Relaxed structures: P21/m MoTe2(001) on Pca21 HfO2(110)

5 cells of MoTe2(001) on 3 of HfO2(110), with [1-10] along [1-10]; the film is strained by +3.6% and −4.6% in the plane and +1.5% along its normal. The learned potential PET-MAD placed the film on the substrate, for up to three pairs of terminations. DFT then relaxed up to 6 Å on each side of the interface, with the rest of the substrate held and the rest of the film rigid, and the same atoms of each slab alone.

The interface (60 Hf, 20 Mo, 120 O and 40 Te atoms), relaxed in r2SCAN+rVV10:
240
Lattice="0 7.2403 0 -15.1113 0 0 0 0 44.8" pbc="T T F"
O -11.71 0.472 7.283
O -6.673 0.472 7.283
O -1.636 0.472 7.283
O -13.897 3.314 7.251
O -8.86 3.314 7.251
O -3.823 3.314 7.251
O -11.291 3.242 7.427
O -6.254 3.242 7.427
O -1.217 3.242 7.427
Hf -10.133 1.577 7.728
Hf -5.096 1.577 7.728
Hf -0.059 1.577 7.728
Hf -15.079 4.904 7.695
Hf -10.042 4.904 7.695
Hf -5.005 4.904 7.695
O -14.263 6.813 7.774
O -9.226 6.813 7.774
O -4.189 6.813 7.774
O -11.846 5.319 8.586
O -6.809 5.319 8.586
O -1.772 5.319 8.586
Hf -12.584 3.36 9.005
Hf -7.547 3.36 9.005
Hf -2.51 3.36 9.005
Hf -12.57 7.155 9.027
Hf -7.533 7.155 9.027
Hf -2.496 7.155 9.027
O -13.839 1.675 9.353
O -8.802 1.675 9.353
O -3.765 1.675 9.353
O -11.296 1.631 9.462
O -6.259 1.631 9.462
O -1.222 1.631 9.462
O -14.36 4.509 9.455
O -9.323 4.509 9.455
O -4.286 4.509 9.455
O -13.853 6.786 10.828
O -8.816 6.786 10.828
O -3.779 6.786 10.828
O -11.888 3.944 10.876
O -6.851 3.944 10.876
O -1.814 3.944 10.876
O -11.333 6.698 10.969
O -6.296 6.698 10.969
O -1.259 6.698 10.969
Hf -15.09 1.244 11.141
Hf -10.053 1.244 11.141
Hf -5.016 1.244 11.141
Hf -10.096 5.037 11.288
Hf -5.059 5.037 11.288
Hf -0.022 5.037 11.288
O -14.408 3.073 11.737
O -9.371 3.073 11.737
O -4.334 3.073 11.737
O -11.899 1.577 12.181
O -6.862 1.577 12.181
O -1.824 1.577 12.181
Hf -12.59 6.875 12.687
Hf -7.553 6.875 12.687
Hf -2.515 6.875 12.687
Hf -12.59 3.377 12.815
Hf -7.553 3.377 12.815
Hf -2.515 3.377 12.815
O -14.417 0.687 13.036
O -9.38 0.687 13.036
O -4.343 0.687 13.036
O -13.85 5.201 12.961
O -8.813 5.201 12.961
O -3.776 5.201 12.961
O -11.332 5.086 13.071
O -6.295 5.086 13.071
O -1.258 5.086 13.071
O -11.899 0.195 14.511
O -6.862 0.195 14.511
O -1.824 0.195 14.511
O -13.85 3.036 14.476
O -8.813 3.036 14.476
O -3.776 3.036 14.476
O -11.332 2.921 14.586
O -6.295 2.921 14.586
O -1.258 2.921 14.586
Hf -15.108 4.745 14.732
Hf -10.071 4.745 14.732
Hf -5.034 4.745 14.732
Hf -15.108 1.247 14.86
Hf -10.071 1.247 14.86
Hf -5.034 1.247 14.86
O -14.417 6.545 15.366
O -9.38 6.545 15.366
O -4.343 6.545 15.366
O -11.899 5.05 15.798
O -6.862 5.05 15.798
O -1.824 5.05 15.798
Hf -12.59 3.107 16.304
Hf -7.553 3.107 16.304
Hf -2.515 3.107 16.304
Hf -12.59 6.85 16.432
Hf -7.553 6.85 16.432
Hf -2.515 6.85 16.432
O -13.85 1.434 16.578
O -8.813 1.434 16.578
O -3.776 1.434 16.578
O -11.332 1.319 16.688
O -6.295 1.319 16.688
O -1.258 1.319 16.688
O -14.417 4.16 16.653
O -9.38 4.16 16.653
O -4.343 4.16 16.653
O -11.899 3.668 18.129
O -6.862 3.668 18.129
O -1.824 3.668 18.129
O -13.85 6.509 18.093
O -8.813 6.509 18.093
O -3.776 6.509 18.093
O -11.332 6.394 18.204
O -6.295 6.394 18.204
O -1.258 6.394 18.204
Hf -15.108 0.978 18.349
Hf -10.071 0.978 18.349
Hf -5.034 0.978 18.349
Hf -15.108 4.721 18.477
Hf -10.071 4.721 18.477
Hf -5.034 4.721 18.477
O -14.421 2.777 18.965
O -9.379 2.779 18.966
O -4.341 2.78 18.966
O -11.903 1.281 19.411
O -6.859 1.28 19.413
O -1.822 1.278 19.427
Hf -12.612 6.557 19.877
Hf -7.572 6.56 19.878
Hf -2.531 6.561 19.897
Hf -12.582 3.104 20.023
Hf -7.538 3.099 20.019
Hf -2.503 3.102 20.026
O -13.856 4.901 20.189
O -8.817 4.901 20.192
O -3.783 4.903 20.198
O -14.421 0.399 20.289
O -9.37 0.404 20.275
O -4.34 0.401 20.288
O -11.336 4.808 20.325
O -6.3 4.801 20.327
O -1.262 4.798 20.339
O -13.829 2.738 21.693
O -8.791 2.738 21.684
O -3.764 2.735 21.69
O -11.847 7.083 21.696
O -6.818 7.073 21.706
O -1.796 7.061 21.744
O -11.332 2.678 21.776
O -6.3 2.666 21.799
O -1.263 2.656 21.809
Hf -10.084 1 22.125
Hf -5.046 0.987 22.148
Hf -0.015 0.977 22.147
Hf -15.101 4.43 22.129
Hf -10.059 4.443 22.089
Hf -5.034 4.446 22.094
O -14.372 6.256 22.598
O -9.351 6.266 22.582
O -4.316 6.267 22.607
O -11.777 4.781 23.304
O -6.754 4.774 23.316
Hf -12.635 2.8 23.439
Hf -7.635 2.774 23.435
Hf -2.591 2.781 23.438
O -1.7 4.763 23.354
Hf -12.577 6.682 23.468
Hf -7.564 6.684 23.482
Hf -2.536 6.663 23.54
O -13.804 1.114 23.688
O -8.793 1.109 23.682
O -3.755 1.118 23.718
O -6.365 1.045 23.891
O -1.311 1.019 23.921
O -11.373 1.081 23.861
O -14.27 3.836 23.889
O -9.251 3.844 23.871
O -4.203 3.881 23.87
Te -5.75 4.087 26.437
Te -8.745 5.586 26.423
Te -14.831 1.211 26.514
Te -2.687 2.683 26.546
Te -11.86 6.918 26.523
Te -5.771 0.429 27.022
Te -8.79 1.899 26.969
Te -11.878 3.307 26.985
Te -14.869 4.793 27.028
Te -2.756 6.25 26.985
Mo -3.962 4.025 28.433
Mo -6.963 5.452 28.43
Mo -9.966 6.908 28.406
Mo -13.001 1.094 28.472
Mo -0.881 2.561 28.505
Mo -9.595 4.061 28.521
Mo -3.552 1.179 28.601
Mo -6.564 2.626 28.582
Mo -12.637 5.491 28.627
Mo -0.539 6.981 28.632
Te -7.739 0.398 29.995
Te -10.739 1.857 29.974
Te -1.72 4.756 30.034
Te -4.729 6.2 30.012
Te -13.778 3.281 30.056
Te -7.798 3.976 30.534
Te -10.764 5.433 30.535
Te -1.749 1.09 30.6
Te -4.761 2.556 30.564
Te -13.819 6.872 30.602
Te -6.013 0.235 33.645
Te -9.035 1.683 33.645
Te -12.057 3.131 33.645
Te -15.08 4.579 33.645
Te -2.991 6.027 33.645
Te -15.068 0.972 34.242
Te -2.979 2.42 34.242
Te -6.001 3.868 34.242
Te -9.024 5.316 34.242
Te -12.046 6.764 34.242
Mo -7.837 0.306 35.612
Mo -10.859 1.754 35.612
Mo -13.882 3.203 35.612
Mo -1.793 4.651 35.612
Mo -4.815 6.099 35.612
Mo -2.202 0.227 35.79
Mo -5.224 1.675 35.79
Mo -8.246 3.123 35.79
Mo -11.269 4.571 35.79
Mo -14.291 6.02 35.79
Te -13.1 1.012 37.181
Te -1.011 2.46 37.181
Te -4.033 3.908 37.181
Te -7.055 5.356 37.181
Te -10.077 6.804 37.181
Te -4.028 0.293 37.753
Te -7.05 1.741 37.753
Te -10.072 3.19 37.753
Te -13.095 4.638 37.753
Te -1.006 6.086 37.753

The strained slab of P21/m MoTe2(001) alone (20 Mo and 40 Te atoms), relaxed in r2SCAN+rVV10:
60
Lattice="0 7.2403 0 -15.1113 0 0 0 0 25.6" pbc="T T F"
Te -14.788 1.297 7.063
Te -2.7 2.746 7.063
Te -5.722 4.193 7.063
Te -8.744 5.641 7.062
Te -11.765 7.088 7.062
Te -5.765 0.535 7.603
Te -8.787 1.983 7.602
Te -11.809 3.431 7.601
Te -14.831 4.879 7.603
Te -2.742 6.327 7.603
Mo -12.964 1.206 9.033
Mo -0.876 2.655 9.034
Mo -3.899 4.103 9.034
Mo -6.921 5.551 9.034
Mo -9.942 6.998 9.033
Mo -3.537 1.275 9.179
Mo -6.56 2.723 9.179
Mo -9.581 4.17 9.179
Mo -12.602 5.618 9.179
Mo -0.514 7.067 9.178
Te -7.718 0.5 10.599
Te -10.74 1.947 10.599
Te -13.762 3.395 10.599
Te -1.674 4.845 10.598
Te -4.696 6.293 10.598
Te -1.709 1.193 11.152
Te -4.733 2.642 11.152
Te -7.755 4.089 11.152
Te -10.776 5.537 11.152
Te -13.798 6.985 11.152
Te -5.947 0.409 14.247
Te -8.97 1.857 14.247
Te -11.992 3.306 14.247
Te -15.014 4.754 14.247
Te -2.925 6.202 14.247
Te -15.003 1.147 14.844
Te -2.914 2.595 14.844
Te -5.936 4.043 14.844
Te -8.958 5.491 14.844
Te -11.98 6.939 14.844
Mo -7.772 0.481 16.213
Mo -10.794 1.929 16.213
Mo -13.816 3.377 16.213
Mo -1.727 4.825 16.213
Mo -4.749 6.273 16.213
Mo -2.136 0.402 16.392
Mo -5.159 1.85 16.392
Mo -8.181 3.298 16.392
Mo -11.203 4.746 16.392
Mo -14.225 6.194 16.392
Te -13.034 1.186 17.782
Te -0.945 2.634 17.782
Te -3.967 4.082 17.782
Te -6.99 5.53 17.782
Te -10.012 6.979 17.782
Te -3.962 0.468 18.354
Te -6.985 1.916 18.354
Te -10.007 3.364 18.354
Te -13.029 4.812 18.354
Te -0.94 6.26 18.354

The interface (60 Hf, 20 Mo, 120 O and 40 Te atoms), relaxed in r2SCAN+rVV10:
240
Lattice="0 7.2403 0 -15.1113 0 0 0 0 44.8" pbc="T T F"
O -13.897 3.314 7.247
O -8.86 3.314 7.247
O -3.823 3.314 7.247
O -11.71 0.472 7.279
O -6.673 0.472 7.279
O -1.636 0.472 7.279
O -11.291 3.242 7.423
O -6.254 3.242 7.423
O -1.217 3.242 7.423
Hf -10.133 1.577 7.724
Hf -5.096 1.577 7.724
Hf -0.059 1.577 7.724
Hf -15.079 4.904 7.691
Hf -10.042 4.904 7.691
Hf -5.005 4.904 7.691
O -14.263 6.813 7.77
O -9.226 6.813 7.77
O -4.189 6.813 7.77
O -11.846 5.319 8.582
O -6.809 5.319 8.582
O -1.772 5.319 8.582
Hf -12.584 3.36 9
Hf -7.547 3.36 9
Hf -2.51 3.36 9
Hf -12.57 7.155 9.023
Hf -7.533 7.155 9.023
Hf -2.496 7.155 9.023
O -13.839 1.675 9.349
O -8.802 1.675 9.349
O -3.765 1.675 9.349
O -11.296 1.631 9.458
O -6.259 1.631 9.458
O -1.222 1.631 9.458
O -14.36 4.509 9.451
O -9.323 4.509 9.451
O -4.286 4.509 9.451
O -13.853 6.786 10.824
O -8.816 6.786 10.824
O -3.779 6.786 10.824
O -11.888 3.944 10.871
O -6.851 3.944 10.871
O -1.814 3.944 10.871
O -11.333 6.698 10.965
O -6.296 6.698 10.965
O -1.259 6.698 10.965
Hf -15.09 1.244 11.137
Hf -10.053 1.244 11.137
Hf -5.016 1.244 11.137
Hf -10.096 5.037 11.284
Hf -5.059 5.037 11.284
Hf -0.022 5.037 11.284
O -14.408 3.073 11.733
O -9.371 3.073 11.733
O -4.334 3.073 11.733
O -11.899 1.577 12.177
O -6.862 1.577 12.177
O -1.824 1.577 12.177
Hf -12.59 6.875 12.683
Hf -7.553 6.875 12.683
Hf -2.515 6.875 12.683
Hf -12.59 3.377 12.811
Hf -7.553 3.377 12.811
Hf -2.515 3.377 12.811
O -14.417 0.687 13.031
O -9.38 0.687 13.031
O -4.343 0.687 13.031
O -13.85 5.201 12.956
O -8.813 5.201 12.956
O -3.776 5.201 12.956
O -11.332 5.086 13.067
O -6.295 5.086 13.067
O -1.258 5.086 13.067
O -11.899 0.195 14.507
O -6.862 0.195 14.507
O -1.824 0.195 14.507
O -13.85 3.036 14.472
O -8.813 3.036 14.472
O -3.776 3.036 14.472
O -11.332 2.921 14.582
O -6.295 2.921 14.582
O -1.258 2.921 14.582
Hf -15.108 4.745 14.728
Hf -10.071 4.745 14.728
Hf -5.034 4.745 14.728
Hf -15.108 1.247 14.856
Hf -10.071 1.247 14.856
Hf -5.034 1.247 14.856
O -14.417 6.545 15.362
O -9.38 6.545 15.362
O -4.343 6.545 15.362
O -11.899 5.05 15.794
O -6.862 5.05 15.794
O -1.824 5.05 15.794
Hf -12.59 3.107 16.3
Hf -7.553 3.107 16.3
Hf -2.515 3.107 16.3
Hf -12.59 6.85 16.428
Hf -7.553 6.85 16.428
Hf -2.515 6.85 16.428
O -13.85 1.434 16.574
O -8.813 1.434 16.574
O -3.776 1.434 16.574
O -14.417 4.16 16.649
O -9.38 4.16 16.649
O -4.343 4.16 16.649
O -11.332 1.319 16.684
O -6.295 1.319 16.684
O -1.258 1.319 16.684
O -11.899 3.668 18.124
O -6.862 3.668 18.124
O -1.824 3.668 18.124
O -13.85 6.509 18.089
O -8.813 6.509 18.089
O -3.776 6.509 18.089
O -11.332 6.394 18.2
O -6.295 6.394 18.2
O -1.258 6.394 18.2
Hf -15.108 0.978 18.345
Hf -10.071 0.978 18.345
Hf -5.034 0.978 18.345
Hf -15.108 4.721 18.473
Hf -10.071 4.721 18.473
Hf -5.034 4.721 18.473
O -14.421 2.777 18.96
O -9.378 2.78 18.963
O -4.342 2.779 18.962
O -11.902 1.28 19.407
O -6.858 1.28 19.41
O -1.823 1.278 19.423
Hf -12.611 6.557 19.872
Hf -7.571 6.56 19.875
Hf -2.531 6.562 19.893
Hf -12.581 3.105 20.016
Hf -7.536 3.098 20.017
Hf -2.503 3.102 20.022
O -13.856 4.901 20.184
O -8.816 4.901 20.188
O -3.783 4.903 20.194
O -14.42 0.399 20.285
O -9.369 0.405 20.27
O -4.339 0.401 20.286
O -11.336 4.812 20.319
O -6.299 4.798 20.325
O -1.263 4.798 20.335
O -13.829 2.741 21.685
O -8.79 2.739 21.682
O -3.763 2.735 21.687
O -11.847 7.086 21.692
O -6.814 7.071 21.702
O -1.793 7.062 21.74
O -11.329 2.682 21.765
O -6.299 2.664 21.802
O -1.261 2.658 21.803
Hf -10.082 1.003 22.119
Hf -5.044 0.986 22.149
Hf -0.013 0.978 22.141
Hf -15.101 4.433 22.123
Hf -10.057 4.446 22.082
Hf -5.032 4.445 22.094
O -14.367 6.256 22.594
O -9.353 6.271 22.574
O -4.31 6.266 22.608
O -11.778 4.783 23.297
O -6.748 4.772 23.318
O -1.699 4.767 23.348
Hf -12.634 2.804 23.424
Hf -7.638 2.775 23.436
Hf -2.584 2.78 23.435
Hf -12.573 6.686 23.464
Hf -7.565 6.681 23.477
Hf -2.528 6.669 23.54
O -13.8 1.114 23.677
O -8.794 1.11 23.68
O -3.751 1.12 23.72
O -11.372 1.094 23.849
O -6.365 1.037 23.893
O -1.301 1.024 23.918
O -14.272 3.832 23.883
O -9.248 3.856 23.864
O -4.198 3.876 23.869
Te -5.649 4.196 26.438
Te -8.651 5.673 26.43
Te -14.744 1.308 26.512
Te -2.595 2.775 26.546
Te -11.77 7.004 26.517
Te -5.675 0.524 27.016
Te -8.694 1.991 26.959
Te -11.788 3.393 26.983
Te -14.776 4.881 27.024
Te -2.671 6.333 26.987
Mo -3.865 4.121 28.437
Mo -6.866 5.553 28.436
Mo -9.876 7.004 28.402
Mo -12.91 1.186 28.468
Mo -0.788 2.656 28.506
Mo -9.505 4.149 28.513
Mo -3.461 1.271 28.595
Mo -6.469 2.723 28.572
Mo -12.543 5.58 28.621
Mo -0.449 7.072 28.62
Te -7.641 0.502 29.989
Te -10.643 1.952 29.971
Te -1.618 4.858 30.032
Te -4.629 6.301 30.013
Te -13.678 3.378 30.053
Te -7.712 4.057 30.526
Te -10.675 5.516 30.527
Te -1.663 1.168 30.593
Te -4.677 2.635 30.559
Te -13.736 6.95 30.593
Te -9.463 0.571 33.612
Te -12.485 2.019 33.612
Te -0.396 3.467 33.612
Te -3.418 4.916 33.612
Te -6.441 6.364 33.612
Te -3.413 1.297 34.214
Te -6.436 2.745 34.214
Te -9.458 4.193 34.214
Te -12.48 5.641 34.214
Te -0.391 7.089 34.214
Mo -11.288 0.637 35.577
Mo -14.31 2.085 35.577
Mo -2.221 3.533 35.577
Mo -5.243 4.981 35.577
Mo -8.265 6.43 35.577
Mo -5.651 0.558 35.761
Mo -8.674 2.006 35.761
Mo -11.696 3.454 35.761
Mo -14.718 4.902 35.761
Mo -2.629 6.35 35.761
Te -1.44 1.334 37.147
Te -4.462 2.782 37.147
Te -7.485 4.23 37.147
Te -10.507 5.678 37.147
Te -13.529 7.126 37.147
Te -7.48 0.615 37.72
Te -10.503 2.063 37.72
Te -13.525 3.511 37.72
Te -1.436 4.959 37.72
Te -4.458 6.407 37.72

The strained slab of P21/m MoTe2(001) alone (20 Mo and 40 Te atoms), relaxed in r2SCAN+rVV10:
60
Lattice="0 7.2403 0 -15.1113 0 0 0 0 25.6" pbc="T T F"
Te -14.686 1.42 7.163
Te -2.597 2.868 7.163
Te -5.62 4.316 7.163
Te -8.642 5.764 7.163
Te -11.664 7.212 7.163
Te -5.667 0.65 7.704
Te -8.689 2.098 7.704
Te -11.711 3.546 7.704
Te -14.734 4.994 7.704
Te -2.645 6.442 7.704
Mo -12.864 1.332 9.136
Mo -0.775 2.78 9.136
Mo -3.797 4.228 9.136
Mo -6.82 5.676 9.136
Mo -9.842 7.124 9.136
Mo -3.432 1.395 9.271
Mo -6.454 2.843 9.271
Mo -9.476 4.291 9.271
Mo -12.499 5.739 9.271
Mo -0.41 7.187 9.271
Te -7.605 0.632 10.692
Te -10.627 2.08 10.692
Te -13.65 3.528 10.692
Te -1.561 4.976 10.692
Te -4.583 6.424 10.692
Te -1.616 1.297 11.246
Te -4.638 2.745 11.246
Te -7.66 4.193 11.246
Te -10.682 5.641 11.246
Te -13.705 7.089 11.246
Te -9.446 0.616 14.242
Te -12.468 2.064 14.242
Te -0.379 3.512 14.242
Te -3.401 4.96 14.242
Te -6.423 6.408 14.242
Te -3.396 1.341 14.844
Te -6.418 2.789 14.844
Te -9.441 4.237 14.844
Te -12.463 5.685 14.844
Te -0.374 7.133 14.844
Mo -11.271 0.682 16.207
Mo -14.293 2.13 16.207
Mo -2.204 3.578 16.207
Mo -5.226 5.026 16.207
Mo -8.248 6.474 16.207
Mo -5.634 0.603 16.391
Mo -8.657 2.051 16.391
Mo -11.679 3.499 16.391
Mo -14.701 4.947 16.391
Mo -2.612 6.395 16.391
Te -1.423 1.378 17.777
Te -4.445 2.826 17.777
Te -7.468 4.274 17.777
Te -10.49 5.722 17.777
Te -13.512 7.171 17.777
Te -7.463 0.659 18.35
Te -10.486 2.107 18.35
Te -13.508 3.555 18.35
Te -1.419 5.003 18.35
Te -4.441 6.451 18.35

The interface (60 Hf, 20 Mo, 120 O and 40 Te atoms), relaxed in r2SCAN+rVV10:
240
Lattice="0 7.2403 0 -15.1113 0 0 0 0 44.8" pbc="T T F"
O -12.316 5.448 6.821
O -7.279 5.448 6.821
O -2.242 5.448 6.821
Hf -12.77 3.586 7.587
Hf -7.733 3.586 7.587
Hf -2.696 3.586 7.587
O -13.766 1.646 7.708
O -11.31 1.599 7.705
O -8.729 1.646 7.708
O -6.272 1.599 7.705
O -3.692 1.646 7.708
O -1.235 1.599 7.705
Hf -12.517 7.216 7.755
Hf -7.48 7.216 7.755
Hf -2.443 7.216 7.755
O -14.539 4.338 7.866
O -9.501 4.338 7.866
O -4.464 4.338 7.866
O -13.875 6.777 9.208
O -8.838 6.777 9.208
O -3.801 6.777 9.208
Hf -15.105 1.331 9.331
Hf -10.068 1.331 9.331
Hf -5.031 1.331 9.331
O -11.971 4.017 9.292
O -6.934 4.017 9.292
O -1.897 4.017 9.292
O -11.326 6.713 9.362
O -6.289 6.713 9.362
O -1.252 6.713 9.362
Hf -15.108 5.002 9.648
Hf -10.07 5.002 9.648
Hf -5.033 5.002 9.648
O -14.447 3.06 10.169
O -9.409 3.06 10.169
O -4.372 3.06 10.169
O -11.924 1.602 10.524
O -6.886 1.602 10.524
O -1.849 1.602 10.524
Hf -12.62 6.926 11.106
Hf -7.582 6.926 11.106
Hf -2.545 6.926 11.106
Hf -12.605 3.368 11.237
Hf -7.568 3.368 11.237
Hf -2.531 3.368 11.237
O -14.422 0.696 11.414
O -9.385 0.696 11.414
O -4.348 0.696 11.414
O -13.845 5.207 11.36
O -8.808 5.207 11.36
O -3.771 5.207 11.36
O -11.333 5.075 11.462
O -6.296 5.075 11.462
O -1.259 5.075 11.462
O -11.899 0.195 12.91
O -6.862 0.195 12.91
O -1.824 0.195 12.91
O -13.85 3.036 12.875
O -8.813 3.036 12.875
O -3.776 3.036 12.875
O -11.332 2.921 12.985
O -6.295 2.921 12.985
O -1.258 2.921 12.985
Hf -15.108 4.745 13.131
Hf -10.071 4.745 13.131
Hf -5.034 4.745 13.131
Hf -15.108 1.247 13.259
Hf -10.071 1.247 13.259
Hf -5.034 1.247 13.259
O -14.417 6.545 13.765
O -9.38 6.545 13.765
O -4.343 6.545 13.765
O -11.899 5.05 14.197
O -6.862 5.05 14.197
O -1.824 5.05 14.197
Hf -12.59 3.107 14.703
Hf -7.553 3.107 14.703
Hf -2.515 3.107 14.703
Hf -12.59 6.85 14.831
Hf -7.553 6.85 14.831
Hf -2.515 6.85 14.831
O -13.85 1.434 14.977
O -8.813 1.434 14.977
O -3.776 1.434 14.977
O -11.332 1.319 15.087
O -6.295 1.319 15.087
O -1.258 1.319 15.087
O -14.417 4.16 15.052
O -9.38 4.16 15.052
O -4.343 4.16 15.052
O -11.899 3.668 16.527
O -6.862 3.668 16.527
O -1.824 3.668 16.527
O -13.85 6.509 16.492
O -8.813 6.509 16.492
O -3.776 6.509 16.492
O -11.332 6.394 16.602
O -6.295 6.394 16.602
O -1.258 6.394 16.602
Hf -15.108 0.978 16.748
Hf -10.071 0.978 16.748
Hf -5.034 0.978 16.748
Hf -15.108 4.721 16.876
Hf -10.071 4.721 16.876
Hf -5.034 4.721 16.876
O -14.417 2.778 17.382
O -9.38 2.778 17.382
O -4.343 2.778 17.382
O -11.899 1.283 17.814
O -6.862 1.283 17.814
O -1.824 1.283 17.814
Hf -12.59 6.581 18.32
Hf -7.553 6.581 18.32
Hf -2.515 6.581 18.32
Hf -12.59 3.083 18.448
Hf -7.553 3.083 18.448
Hf -2.515 3.083 18.448
O -13.85 4.907 18.594
O -8.813 4.907 18.594
O -3.776 4.907 18.594
O -14.417 0.393 18.669
O -9.38 0.393 18.669
O -4.343 0.393 18.669
O -11.332 4.792 18.704
O -6.295 4.792 18.704
O -1.258 4.792 18.704
O -13.858 2.745 20.103
O -8.814 2.748 20.106
O -3.774 2.733 20.107
O -11.329 2.619 20.209
O -6.287 2.614 20.217
O -1.256 2.627 20.221
O -11.913 7.141 20.155
O -6.874 7.142 20.16
O -1.849 7.146 20.164
Hf -5.038 4.449 20.338
Hf -10.084 4.458 20.339
Hf -0.011 4.46 20.344
Hf -10.095 0.926 20.461
Hf -5.043 0.916 20.478
Hf -0.026 0.927 20.466
O -14.468 6.239 21.047
O -9.421 6.231 21.046
O -4.388 6.225 21.056
O -11.951 4.756 21.352
O -6.896 4.752 21.388
O -1.87 4.766 21.38
Hf -12.594 2.836 21.937
Hf -7.541 2.822 21.942
Hf -2.504 2.836 21.965
O -13.842 1.119 22.197
O -8.807 1.122 22.192
O -3.764 1.104 22.23
Hf -12.584 6.493 22.182
Hf -7.546 6.496 22.193
Hf -2.503 6.5 22.217
O -11.362 1.06 22.348
O -14.471 3.839 22.275
O -9.44 3.812 22.277
O -4.401 3.794 22.265
O -6.312 1.045 22.375
O -1.275 1.068 22.366
O -11.997 3.518 23.695
O -6.956 3.486 23.716
O -1.898 3.544 23.714
O -11.236 6.144 23.744
Hf -15.025 0.612 23.807
Hf -10.006 0.596 23.777
Hf -4.971 0.567 23.832
O -6.229 6.145 23.809
O -13.822 6.218 23.84
O -8.785 6.24 23.831
O -3.772 6.173 23.842
O -1.179 6.207 23.826
Hf -10.218 4.258 23.995
Hf -5.19 4.297 23.97
Hf -0.112 4.324 24.012
O -4.672 2.349 24.702
O -14.759 2.428 24.667
O -9.789 2.355 24.702
Te -2.573 2.259 26.89
Te -8.684 5.191 26.923
Te -11.675 6.689 26.921
Te -14.726 0.753 26.981
Te -5.591 3.837 27.001
Te -5.665 0.097 27.445
Te -11.71 3.015 27.438
Te -14.754 4.42 27.446
Te -8.674 1.541 27.477
Te -2.609 5.84 27.46
Mo -12.88 0.777 28.909
Mo -0.759 2.17 28.904
Mo -3.718 3.615 28.896
Mo -6.888 5.164 28.913
Mo -9.882 6.583 28.902
Mo -3.418 0.802 29.021
Mo -6.466 2.296 29.029
Mo -9.472 3.728 29.042
Mo -12.485 5.174 29.026
Mo -0.39 6.578 29.094
Te -4.578 5.845 30.448
Te -7.608 0.097 30.464
Te -10.625 1.513 30.471
Te -13.66 2.953 30.46
Te -1.559 4.359 30.494
Te -1.626 0.709 31.028
Te -4.635 2.161 30.992
Te -7.653 3.65 31.018
Te -10.681 5.076 31.015
Te -13.674 6.521 31.033
Te -9.417 0.133 34.059
Te -12.439 1.581 34.059
Te -0.35 3.029 34.059
Te -3.372 4.477 34.059
Te -6.395 5.925 34.059
Te -3.368 0.858 34.661
Te -6.39 2.306 34.661
Te -9.412 3.754 34.661
Te -12.434 5.202 34.661
Te -0.345 6.65 34.661
Mo -11.242 0.198 36.024
Mo -14.264 1.647 36.024
Mo -2.175 3.095 36.024
Mo -5.197 4.543 36.024
Mo -8.22 5.991 36.024
Mo -5.606 0.119 36.208
Mo -8.628 1.567 36.208
Mo -11.65 3.015 36.208
Mo -14.672 4.464 36.208
Mo -2.583 5.912 36.208
Te -1.394 0.895 37.594
Te -4.417 2.343 37.594
Te -7.439 3.791 37.594
Te -10.461 5.239 37.594
Te -13.483 6.687 37.594
Te -7.435 0.176 38.167
Te -10.457 1.624 38.167
Te -13.479 3.072 38.167
Te -1.39 4.52 38.167
Te -4.412 5.968 38.167
